Relaxed crystal structures

CsN3S3 (R3m), relaxed in r2SCAN:
{"group": "R3m", "cell": {"a": 8.181, "c": 9.238}, "sites": [["Cs", "3a", 0, 0, 0.375], ["N", "9b", 0.1114, -0.1114, 0.0428], ["S", "9b", -0.117, 0.117, 0.0227]]}

LiCa2NS (P4/mmm), relaxed in r2SCAN:
{"group": "P4/mmm", "cell": {"a": 4.745, "c": 3.895}, "sites": [["N", "1a", 0, 0, 0], ["Ca", "2f", 0, 0.5, 0], ["Li", "1b", 0, 0, 0.5], ["S", "1d", 0.5, 0.5, 0.5]]}

Na5Li4NS3 (P-43m), relaxed in r2SCAN:
{"group": "P-43m", "cell": {"a": 6.053}, "sites": [["Na", "1a", 0, 0, 0], ["Li", "4e", 0.2948, 0.2948, 0.2948], ["Na", "4e", 0.7271, 0.7271, 0.7271], ["N", "1b", 0.5, 0.5, 0.5], ["S", "3d", 0.5, 0, 0]]}

Na9NS3 (Pm-3m), relaxed in r2SCAN:
{"group": "Pm-3m", "cell": {"a": 6.382}, "sites": [["Na", "1a", 0, 0, 0], ["Na", "8g", 0.2789, 0.2789, 0.2789], ["N", "1b", 0.5, 0.5, 0.5], ["S", "3d", 0.5, 0, 0]]}

Ca4N2S (Fd-3m), relaxed in r2SCAN:
{"group": "Fd-3m", "origin": 2, "cell": {"a": 10.635}, "sites": [["S", "8a", 0.125, 0.125, 0.125], ["N", "16d", 0.5, 0.5, 0.5], ["Ca", "32e", 0.2699, 0.2699, 0.2699]]}

GeMoN2S (P3m1), relaxed in r2SCAN:
{"group": "P3m1", "cell": {"a": 3.05, "c": 8.57}, "sites": [["Mo", "1a", 0, 0, 0], ["S", "1b", "1/3", "2/3", 0.8134], ["N", "1b", "1/3", "2/3", 0.1386], ["Ge", "1b", "1/3", "2/3", 0.3553], ["N", "1c", "2/3", "1/3", 0.4213]]}

MoSiN2S (P3m1), relaxed in r2SCAN:
{"group": "P3m1", "cell": {"a": 2.968, "c": 8.501}, "sites": [["Mo", "1a", 0, 0, 0], ["S", "1b", "1/3", "2/3", 0.8086], ["N", "1b", "1/3", "2/3", 0.1433], ["Si", "1b", "1/3", "2/3", 0.348], ["N", "1c", "2/3", "1/3", 0.4025]]}

GeWN2S (P3m1), relaxed in r2SCAN:
{"group": "P3m1", "cell": {"a": 3.051, "c": 8.598}, "sites": [["W", "1a", 0, 0, 0], ["S", "1b", "1/3", "2/3", 0.8135], ["N", "1b", "1/3", "2/3", 0.139], ["Ge", "1b", "1/3", "2/3", 0.3552], ["N", "1c", "2/3", "1/3", 0.4205]]}
